Relaxed surfaces of Hf3N4 (Fd-3m)

Miller indices refer to the conventional cell with roughly a = 9.0 Å. A slab's termination, or an adsorbate's site, needn't be the most stable one. Unless it was free, the lattice is the bulk crystal's, which may come from another functional.

A (100) slab (36 Hf and 48 N atoms), relaxed in r2SCAN with the first 30 atoms held:
84
Lattice="6.3939 0 0 0 12.7879 0 0 0 28.5636" pbc="T T F"
Hf 3.197 4.795 12.021
Hf 3.197 11.189 12.021
N 1.499 1.598 13.082
N 4.894 1.598 13.082
N 1.499 7.992 13.082
N 4.894 7.992 13.082
Hf 0 0 13.151
Hf 0 3.197 13.151
N 1.499 4.795 13.221
N 4.894 4.795 13.221
Hf 0 6.394 13.151
Hf 0 9.591 13.151
N 1.499 11.189 13.221
N 4.894 11.189 13.221
Hf 3.197 1.598 14.282
Hf 3.197 7.992 14.282
N 0 3.296 15.342
N 0 6.295 15.342
N 0 9.69 15.342
N 0 12.689 15.342
Hf 1.598 4.795 15.412
Hf 4.795 4.795 15.412
Hf 1.598 11.189 15.412
Hf 4.795 11.189 15.412
N 3.197 3.296 15.482
N 3.197 6.295 15.482
N 3.197 9.69 15.482
N 3.197 12.689 15.482
Hf 0 1.598 16.542
Hf 0 7.992 16.542
N 1.783 4.795 8.6
N 4.611 4.795 8.6
N 1.565 11.189 8.568
N 4.83 11.189 8.568
Hf 3.197 3.255 8.714
Hf 3.197 6.336 8.714
N 1.699 1.41 8.776
N 4.695 1.409 8.776
N 1.699 8.181 8.776
N 4.695 8.181 8.776
Hf 3.197 9.667 8.828
Hf 3.197 12.712 8.827
Hf 0 9.601 8.854
Hf 0 12.778 8.854
Hf 0 4.795 9.651
N 3.197 3.135 10.774
N 3.197 6.456 10.774
N 3.197 0.106 10.883
N 0 0.236 10.882
Hf 1.593 1.667 10.913
Hf 4.801 1.667 10.913
Hf 1.593 7.924 10.913
Hf 4.801 7.924 10.913
N 0 9.355 10.882
N 3.197 9.485 10.883
N 0 3.16 10.979
N 0 6.431 10.979
Hf 3.197 0.058 17.548
Hf 3.197 9.533 17.548
N 1.689 4.796 17.639
N 4.705 4.796 17.639
N 1.765 11.19 17.624
N 4.629 11.19 17.625
N 1.68 1.587 17.736
N 4.714 1.587 17.736
N 1.68 8.004 17.736
N 4.714 8.004 17.736
Hf 3.197 3.25 17.777
Hf 3.197 6.342 17.777
Hf 0 4.796 18.918
Hf 1.539 11.19 19.65
Hf 4.855 11.19 19.65
Hf 1.54 1.619 19.801
Hf 4.854 1.619 19.801
N 3.197 2.804 19.807
N 3.197 6.788 19.807
Hf 1.54 7.972 19.801
Hf 4.854 7.972 19.801
N 3.197 9.702 19.795
N 3.197 12.677 19.796
N 0 2.993 19.927
N 0 6.599 19.927
N 0 9.666 20.013
N 0 12.714 20.013

A (100) slab (36 Hf and 48 N atoms), relaxed in r2SCAN:
84
Lattice="9.0424 0 0 0 9.0424 0 0 0 28.5636" pbc="T T F"
N 2.283 0.006 8.53
N 0.037 6.803 8.528
N 4.412 2.188 8.609
N 6.897 4.673 8.608
Hf 4.463 0.119 8.75
Hf 2.321 2.361 8.743
Hf 8.967 4.624 8.748
Hf 6.725 6.765 8.741
Hf 0.007 0.038 8.824
N 0.192 2.235 8.753
N 2.095 4.571 8.754
Hf 2.262 6.826 8.815
N 4.515 6.99 8.753
N 6.851 8.893 8.754
Hf 5.644 3.441 9.664
N 8.872 0.215 10.843
N 2.2 2.379 10.804
N 0.052 4.52 10.811
N 2.431 6.656 10.833
N 6.709 6.884 10.804
N 4.568 9.033 10.812
Hf 6.722 0.107 10.888
Hf 8.974 2.366 10.889
Hf 2.311 4.521 10.922
Hf 4.567 6.771 10.924
N 6.802 2.283 10.993
N 4.492 4.593 11.008
Hf 3.389 1.189 12.006
Hf 7.897 5.697 12.008
Hf 9.041 0.049 13.055
N 6.851 0.113 13.064
N 8.972 2.234 13.062
N 2.325 4.637 13.078
Hf 2.251 6.84 13.082
N 4.448 6.76 13.076
N 0.08 6.91 13.146
Hf 6.761 2.313 13.158
Hf 4.526 4.548 13.169
N 2.18 9.01 13.152
N 4.581 2.368 13.261
N 6.715 4.502 13.264
Hf 1.124 3.432 14.26
Hf 5.645 7.966 14.26
N 2.194 6.895 15.256
N 0.06 9.029 15.258
Hf 2.24 0.042 15.362
N 6.701 2.388 15.368
N 4.601 4.487 15.374
Hf 6.772 4.558 15.438
N 8.969 4.638 15.444
Hf 0.005 6.85 15.351
N 6.846 6.76 15.442
N 4.451 0.121 15.458
N 2.33 2.242 15.455
Hf 4.52 2.306 15.465
Hf 7.91 1.166 16.514
Hf 3.376 5.7 16.512
N 2.281 0.072 17.527
N 9.013 6.805 17.512
Hf 2.2 2.248 17.631
Hf 0.045 4.627 17.596
Hf 6.832 6.877 17.598
Hf 4.453 9.032 17.631
N 4.35 2.14 17.676
N 0.047 2.365 17.708
N 2.188 4.513 17.716
N 6.952 4.741 17.687
N 4.573 6.878 17.709
N 6.721 9.019 17.716
Hf 1.123 7.956 18.856
Hf 4.528 2.317 19.696
Hf 6.782 4.571 19.705
N 4.713 0.12 19.767
Hf 8.984 2.236 19.77
N 2.329 2.504 19.766
N 9.036 4.407 19.767
Hf 2.203 4.633 19.779
Hf 4.446 6.773 19.772
N 6.616 6.827 19.766
Hf 6.842 9.036 19.777
N 8.933 0.167 19.911
N 2.376 6.724 19.911
N 6.804 2.349 19.99
N 4.558 4.594 19.992

A (100) slab (18 Hf and 24 N atoms), relaxed in r2SCAN with the first 14 atoms held:
42
Lattice="6.3939 0 0 0 6.3939 0 0 0 27.5033" pbc="T T F"
Hf 1.598 3.197 12.021
N 4.795 1.499 13.082
N 4.795 4.894 13.082
Hf 0 0 13.151
Hf 3.197 0 13.151
N 1.598 1.499 13.221
N 1.598 4.894 13.221
Hf 4.795 3.197 14.282
N 0.099 0 15.342
N 3.098 0 15.342
Hf 1.598 1.598 15.412
Hf 1.598 4.795 15.412
N 0.099 3.197 15.482
N 3.098 3.197 15.482
Hf 5.785 0 8.471
N 1.412 1.654 8.498
N 1.412 4.74 8.498
N 4.683 1.72 8.63
N 4.683 4.674 8.63
Hf 3.103 3.197 8.707
Hf 0.006 3.197 8.754
Hf 1.885 0 9.656
N 6.28 0 10.557
N 3.263 3.197 10.74
N 6.289 3.197 10.808
N 3.395 0 10.997
Hf 4.764 1.618 10.968
Hf 4.764 4.776 10.968
Hf 4.786 0 16.585
N 1.59 1.682 17.55
N 1.59 4.712 17.55
N 4.787 1.699 17.702
N 4.787 4.694 17.702
Hf 0.02 3.197 17.759
Hf 3.163 3.197 17.764
Hf 1.591 0 18.865
Hf 4.789 1.531 19.822
N 3.477 3.197 19.798
N 6.1 3.197 19.796
Hf 4.789 4.863 19.822
N 3.331 0 19.914
N 6.246 0 19.914
